Relaxed structures from a DFT study of these cases:
- MoCl5 adsorbed on a full inhibitor layer of (dimethylamino)trimethylsilane (bound by SiMe3(NMe2) → SiC5H14N* + ½ H2; 1.9 per nm²), less one molecule per cell, on bare Ru(0001)
- the reaction MoCl5 → MoCl4* + Cl* at a full inhibitor layer of (dimethylamino)trimethylsilane (bound by SiMe3(NMe2) → SiC5H14N* + ½ H2; 1.9 per nm²), less one molecule per cell, on bare Ru(0001)
- MoCl5 adsorbed on a full inhibitor layer of (dimethylamino)trimethylsilane (bound by SiMe3(NMe2) → SiC5H14N* + ½ H2; 1.9 per nm²) on bare Ru(0001)
- the reaction MoCl5 → MoCl4* + Cl* at a full inhibitor layer of (dimethylamino)trimethylsilane (bound by SiMe3(NMe2) → SiC5H14N* + ½ H2; 1.9 per nm²) on bare Ru(0001)

They can include metastable forms and reference structures, such as a clean host or a free molecule. Learned potentials proposed many of the starting structures, and made any amorphous part.

A slab (C10Cl5H28MoN2Ru100Si2, net moment 0.7 μB), relaxed in r2SCAN+rVV10 with the first 50 atoms held:
148
Lattice="13.485 0 0 -6.7425 11.6784 0 0 0 25" pbc="T T F"
Ru 0 1.557 6
Ru 2.697 1.557 6
Ru 5.394 1.557 6
Ru 8.091 1.557 6
Ru 10.788 1.557 6
Ru -1.349 3.893 6
Ru 1.348 3.893 6
Ru 4.045 3.893 6
Ru 6.742 3.893 6
Ru 9.439 3.893 6
Ru -2.697 6.229 6
Ru 0 6.229 6
Ru 2.697 6.229 6
Ru 5.394 6.229 6
Ru 8.091 6.229 6
Ru -4.046 8.564 6
Ru -1.349 8.564 6
Ru 1.348 8.564 6
Ru 4.045 8.564 6
Ru 6.742 8.564 6
Ru -5.394 10.9 6
Ru -2.697 10.9 6
Ru 0 10.9 6
Ru 2.697 10.9 6
Ru 5.394 10.9 6
Ru 1.348 0.779 8.126
Ru 4.045 0.779 8.126
Ru 6.742 0.779 8.126
Ru 9.439 0.779 8.126
Ru 12.136 0.779 8.126
Ru 0 3.114 8.126
Ru 2.697 3.114 8.126
Ru 5.394 3.114 8.126
Ru 8.091 3.114 8.126
Ru 10.788 3.114 8.126
Ru -1.349 5.45 8.126
Ru 1.348 5.45 8.126
Ru 4.045 5.45 8.126
Ru 6.742 5.45 8.126
Ru 9.439 5.45 8.126
Ru -2.697 7.786 8.126
Ru 0 7.786 8.126
Ru 2.697 7.786 8.126
Ru 5.394 7.786 8.126
Ru 8.091 7.786 8.126
Ru -4.046 10.121 8.126
Ru -1.349 10.121 8.126
Ru 1.348 10.121 8.126
Ru 4.045 10.121 8.126
Ru 6.742 10.121 8.126
Ru 8.102 1.549 10.25
Ru 2.695 1.571 10.248
Ru 6.742 3.874 10.199
Ru 5.376 6.238 10.206
Ru -1.352 8.555 10.23
Ru 4.04 8.581 10.244
Ru -5.386 10.907 10.248
Ru 0.007 1.568 10.251
Ru 5.388 1.569 10.251
Ru 10.782 1.567 10.256
Ru -1.342 3.881 10.259
Ru 1.35 3.885 10.263
Ru 4.041 3.892 10.272
Ru 9.442 3.899 10.283
Ru -2.707 6.226 10.263
Ru -0.004 6.222 10.255
Ru 2.694 6.222 10.258
Ru 8.095 6.232 10.261
Ru -4.05 8.552 10.259
Ru 1.338 8.571 10.265
Ru 6.744 8.555 10.283
Ru -2.701 10.887 10.26
Ru 0.005 10.882 10.251
Ru 2.69 10.897 10.255
Ru 5.386 10.897 10.25
Ru 6.712 5.434 12.237
Ru 1.308 0.757 12.335
Ru 4.033 0.763 12.299
Ru 6.723 0.755 12.268
Ru 9.458 0.784 12.289
Ru 12.129 0.765 12.306
Ru 2.708 3.105 12.298
Ru 5.417 3.141 12.328
Ru 8.086 3.088 12.318
Ru 10.782 3.089 12.297
Ru -1.32 5.474 12.283
Ru 1.333 5.473 12.293
Ru 4.06 5.467 12.322
Ru -2.66 7.809 12.299
Ru -0.019 7.761 12.285
Ru 2.668 7.788 12.276
Ru 5.353 7.79 12.316
Ru -4.018 10.112 12.289
Ru 4.034 10.113 12.281
Ru 6.739 10.149 12.297
Ru -1.362 10.16 12.33
Ru 0.043 3.138 12.41
Ru 9.491 5.428 12.398
Ru 8.086 7.837 12.403
Ru 1.381 10.103 12.413
C 0.04 0.217 14.03
C -1.167 11.462 14.043
H 12.403 0.498 14.17
H 6.356 0.618 14.171
H 4.669 0.241 14.49
Cl 6.816 3.4 14.469
Mo 7.419 5.941 14.502
Cl 4.886 6.603 14.46
H 6.82 10.873 14.472
N 0.238 3.11 14.722
N 1.36 10.159 14.724
H 8.474 0.582 14.848
H 2.247 3.833 14.818
H 0.989 5.085 14.808
Cl 9.705 5.33 14.804
H -0.869 7.859 14.797
Cl 8.071 8.252 14.785
H 3.176 11.231 14.81
H 11.614 2.911 14.944
H -1.26 4.573 14.881
H 1.499 8.048 14.934
H 3.146 1.742 15.003
H 3.047 8.91 14.963
C 1.25 4.086 15.187
C 2.156 11.315 15.202
Si 0.673 1.433 15.305
C -1.06 3.57 15.266
C 2.003 8.948 15.288
Si -0.376 10.289 15.275
C -1.118 8.604 15.56
H -2.21 8.692 15.558
C 2.478 1.307 15.749
H 2.718 0.241 15.831
H 1.277 4.135 16.285
H 2.203 11.337 16.297
H -1.045 3.616 16.361
H 1.986 8.969 16.387
H -0.815 8.22 16.539
H 2.677 1.773 16.718
H 12.133 1.084 16.751
Cl 6.942 5.692 16.826
H 6.651 0.514 16.889
C -0.269 1.106 16.892
C -0.404 11.147 16.942
H 0.034 0.125 17.268
H -1.433 11.132 17.312
H -0.044 1.836 17.673
H 0.211 10.639 17.689

A slab (C10H28N2Ru100Si2), relaxed in r2SCAN+rVV10 with the first 50 atoms held:
142
Lattice="13.485 0 0 -6.7425 11.6784 0 0 0 25" pbc="T T F"
Ru 0 1.557 6
Ru 2.697 1.557 6
Ru 5.394 1.557 6
Ru 8.091 1.557 6
Ru 10.788 1.557 6
Ru -1.349 3.893 6
Ru 1.348 3.893 6
Ru 4.045 3.893 6
Ru 6.742 3.893 6
Ru 9.439 3.893 6
Ru -2.697 6.229 6
Ru 0 6.229 6
Ru 2.697 6.229 6
Ru 5.394 6.229 6
Ru 8.091 6.229 6
Ru -4.046 8.564 6
Ru -1.349 8.564 6
Ru 1.348 8.564 6
Ru 4.045 8.564 6
Ru 6.742 8.564 6
Ru -5.394 10.9 6
Ru -2.697 10.9 6
Ru 0 10.9 6
Ru 2.697 10.9 6
Ru 5.394 10.9 6
Ru 1.348 0.779 8.126
Ru 4.045 0.779 8.126
Ru 6.742 0.779 8.126
Ru 9.439 0.779 8.126
Ru 12.136 0.779 8.126
Ru 0 3.114 8.126
Ru 2.697 3.114 8.126
Ru 5.394 3.114 8.126
Ru 8.091 3.114 8.126
Ru 10.788 3.114 8.126
Ru -1.349 5.45 8.126
Ru 1.348 5.45 8.126
Ru 4.045 5.45 8.126
Ru 6.742 5.45 8.126
Ru 9.439 5.45 8.126
Ru -2.697 7.786 8.126
Ru 0 7.786 8.126
Ru 2.697 7.786 8.126
Ru 5.394 7.786 8.126
Ru 8.091 7.786 8.126
Ru -4.046 10.121 8.126
Ru -1.349 10.121 8.126
Ru 1.348 10.121 8.126
Ru 4.045 10.121 8.126
Ru 6.742 10.121 8.126
Ru 2.695 1.565 10.241
Ru 5.395 1.568 10.246
Ru 8.094 1.559 10.246
Ru 6.741 3.894 10.247
Ru -0.002 6.226 10.249
Ru -1.346 8.559 10.225
Ru 4.046 8.566 10.248
Ru -2.698 10.889 10.249
Ru 0.007 10.888 10.249
Ru 5.386 10.891 10.245
Ru 0.006 1.569 10.252
Ru 10.776 1.562 10.252
Ru -1.341 3.887 10.26
Ru 1.348 3.887 10.263
Ru 4.045 3.894 10.255
Ru 9.438 3.896 10.26
Ru -2.699 6.228 10.252
Ru 2.696 6.228 10.257
Ru 5.395 6.231 10.252
Ru 8.091 6.23 10.251
Ru -4.049 8.564 10.25
Ru 1.341 8.571 10.26
Ru 6.741 8.558 10.258
Ru -5.385 10.908 10.256
Ru 2.688 10.895 10.257
Ru 12.126 0.75 12.294
Ru 1.298 0.761 12.336
Ru 4.042 0.767 12.303
Ru 6.72 0.799 12.299
Ru 9.442 0.803 12.296
Ru 2.724 3.119 12.296
Ru 8.098 3.127 12.303
Ru 10.748 3.125 12.297
Ru 5.38 3.153 12.303
Ru 6.742 5.442 12.304
Ru -1.362 5.48 12.29
Ru 1.355 5.47 12.296
Ru 4.048 5.45 12.305
Ru 9.441 5.457 12.304
Ru -2.706 7.786 12.298
Ru -0.018 7.762 12.289
Ru 2.712 7.767 12.295
Ru 5.387 7.779 12.307
Ru 8.098 7.781 12.305
Ru -4.046 10.079 12.301
Ru 4.044 10.091 12.288
Ru 6.759 10.112 12.319
Ru -1.355 10.164 12.329
Ru 0.011 3.147 12.407
Ru 1.373 10.096 12.412
C 0.049 0.23 14.035
C -1.184 11.511 14.025
H 12.397 0.457 14.155
H 6.334 0.685 14.173
H 4.643 0.285 14.466
H 6.866 10.884 14.473
N 0.014 3.115 14.725
N 1.317 10.112 14.728
H -1.707 4.338 14.818
H -1.045 7.922 14.814
H 3.192 11.072 14.845
H 8.555 0.504 14.861
H 3.06 2.014 14.938
H 11.435 2.602 14.854
H 1.897 4.088 14.944
H 0.491 5.164 14.895
H 1.315 7.996 14.933
H 2.914 8.749 14.961
C -1.362 3.376 15.209
C 2.174 11.215 15.223
Si 0.623 1.491 15.29
C 0.863 4.201 15.268
C 1.875 8.86 15.29
Si -0.416 10.325 15.256
C -1.233 8.681 15.579
H -2.317 8.832 15.597
C 2.438 1.545 15.705
H 2.776 0.509 15.814
H -1.395 3.413 16.305
H 2.205 11.229 16.32
H 0.822 4.217 16.368
H 1.858 8.883 16.39
H -0.927 8.287 16.554
H 2.602 2.055 16.659
H 12.178 0.934 16.805
H 6.686 0.551 16.862
C -0.232 1.09 16.915
C -0.41 11.198 16.921
H 0.195 0.161 17.303
H -1.439 11.225 17.293
H -0.076 1.86 17.674
H 0.188 10.671 17.67

A slab (C10Cl5H28MoN2Ru100Si2, net moment 0.1 μB), relaxed in r2SCAN+rVV10 with the first 50 atoms held:
148
Lattice="13.485 0 0 -6.7425 11.6784 0 0 0 25" pbc="T T F"
Ru 0 1.557 6
Ru 2.697 1.557 6
Ru 5.394 1.557 6
Ru 8.091 1.557 6
Ru 10.788 1.557 6
Ru -1.349 3.893 6
Ru 1.348 3.893 6
Ru 4.045 3.893 6
Ru 6.742 3.893 6
Ru 9.439 3.893 6
Ru -2.697 6.229 6
Ru 0 6.229 6
Ru 2.697 6.229 6
Ru 5.394 6.229 6
Ru 8.091 6.229 6
Ru -4.046 8.564 6
Ru -1.349 8.564 6
Ru 1.348 8.564 6
Ru 4.045 8.564 6
Ru 6.742 8.564 6
Ru -5.394 10.9 6
Ru -2.697 10.9 6
Ru 0 10.9 6
Ru 2.697 10.9 6
Ru 5.394 10.9 6
Ru 1.348 0.779 8.126
Ru 4.045 0.779 8.126
Ru 6.742 0.779 8.126
Ru 9.439 0.779 8.126
Ru 12.136 0.779 8.126
Ru 0 3.114 8.126
Ru 2.697 3.114 8.126
Ru 5.394 3.114 8.126
Ru 8.091 3.114 8.126
Ru 10.788 3.114 8.126
Ru -1.349 5.45 8.126
Ru 1.348 5.45 8.126
Ru 4.045 5.45 8.126
Ru 6.742 5.45 8.126
Ru 9.439 5.45 8.126
Ru -2.697 7.786 8.126
Ru 0 7.786 8.126
Ru 2.697 7.786 8.126
Ru 5.394 7.786 8.126
Ru 8.091 7.786 8.126
Ru -4.046 10.121 8.126
Ru -1.349 10.121 8.126
Ru 1.348 10.121 8.126
Ru 4.045 10.121 8.126
Ru 6.742 10.121 8.126
Ru 0.003 1.567 10.243
Ru 2.693 1.559 10.246
Ru 8.09 1.554 10.24
Ru 6.741 3.895 10.234
Ru -2.696 6.233 10.228
Ru 2.683 6.217 10.25
Ru 5.397 6.226 10.215
Ru 4.035 8.574 10.245
Ru 5.398 1.555 10.253
Ru 10.785 1.557 10.251
Ru -1.336 3.886 10.27
Ru 1.348 3.889 10.263
Ru 4.062 3.891 10.256
Ru 9.434 3.905 10.267
Ru 0.009 6.218 10.256
Ru 8.079 6.216 10.253
Ru 6.749 8.55 10.285
Ru -4.043 8.558 10.276
Ru -1.34 8.569 10.251
Ru 1.343 8.577 10.271
Ru -5.4 10.91 10.252
Ru -2.687 10.893 10.251
Ru 0.008 10.894 10.252
Ru 2.691 10.891 10.258
Ru 5.391 10.896 10.262
Ru 1.343 0.739 12.315
Ru 4.06 0.785 12.271
Ru 6.721 0.808 12.276
Ru 9.471 0.784 12.271
Ru 12.111 0.762 12.276
Ru 2.73 3.107 12.313
Ru 5.392 3.097 12.291
Ru 8.108 3.098 12.334
Ru 10.796 3.092 12.279
Ru 1.33 5.442 12.287
Ru -1.343 5.457 12.293
Ru 4.028 5.457 12.306
Ru -2.669 7.768 12.292
Ru 0.022 7.774 12.294
Ru 2.702 7.762 12.296
Ru 5.348 7.798 12.301
Ru -4.051 10.14 12.279
Ru -1.375 10.132 12.333
Ru 6.717 10.133 12.296
Ru 4.064 10.157 12.293
Ru 0.018 3.091 12.397
Ru 6.658 5.418 12.416
Ru 9.512 5.42 12.366
Ru 8.086 7.842 12.387
Ru 1.342 10.154 12.391
H 3.191 3.458 14.34
Mo 7.72 5.757 14.319
Cl -2.726 6.233 14.306
Cl 3.951 6.949 14.255
C 1.347 0.229 14.384
C -1.7 10.229 14.444
H 7.089 0.69 14.531
H 8.888 0.71 14.512
H 0.304 7.319 14.451
N 0.065 2.99 14.684
N 1.296 10.452 14.658
H -6.259 11.309 14.711
H -4.494 11.364 14.715
H 11.437 3.172 14.765
Cl 8.382 3.418 14.75
H 1.23 4.763 14.834
Cl 7.841 8.133 14.779
H -2.532 9.579 14.758
H 3.401 10.411 14.835
H -1.954 11.25 14.768
C 7.999 0.215 14.939
H 12.041 1.504 14.875
H -0.521 4.992 15
H 3.83 2.081 15.236
C -1.254 2.539 15.181
C 2.988 2.777 15.199
C 0.312 4.337 15.25
H 2.603 8.864 15.162
Si 1.366 1.852 15.273
C 2.525 9.936 15.299
C 0.092 7.83 15.411
Si -0.196 9.669 15.357
H -0.797 7.354 15.831
H 8.014 0.42 16.018
H 3.076 3.448 16.062
H 0.94 7.594 16.06
H -1.307 2.606 16.274
H 0.406 4.296 16.344
Cl 6.43 5.472 16.274
H 2.536 10.175 16.371
C 1.038 1.542 17.098
C -0.317 10.21 17.153
H 0.17 0.901 17.262
H -0.56 11.269 17.259
H 1.907 1.014 17.503
H -1.134 9.648 17.615
H 0.912 2.452 17.689
H 0.584 10.006 17.737
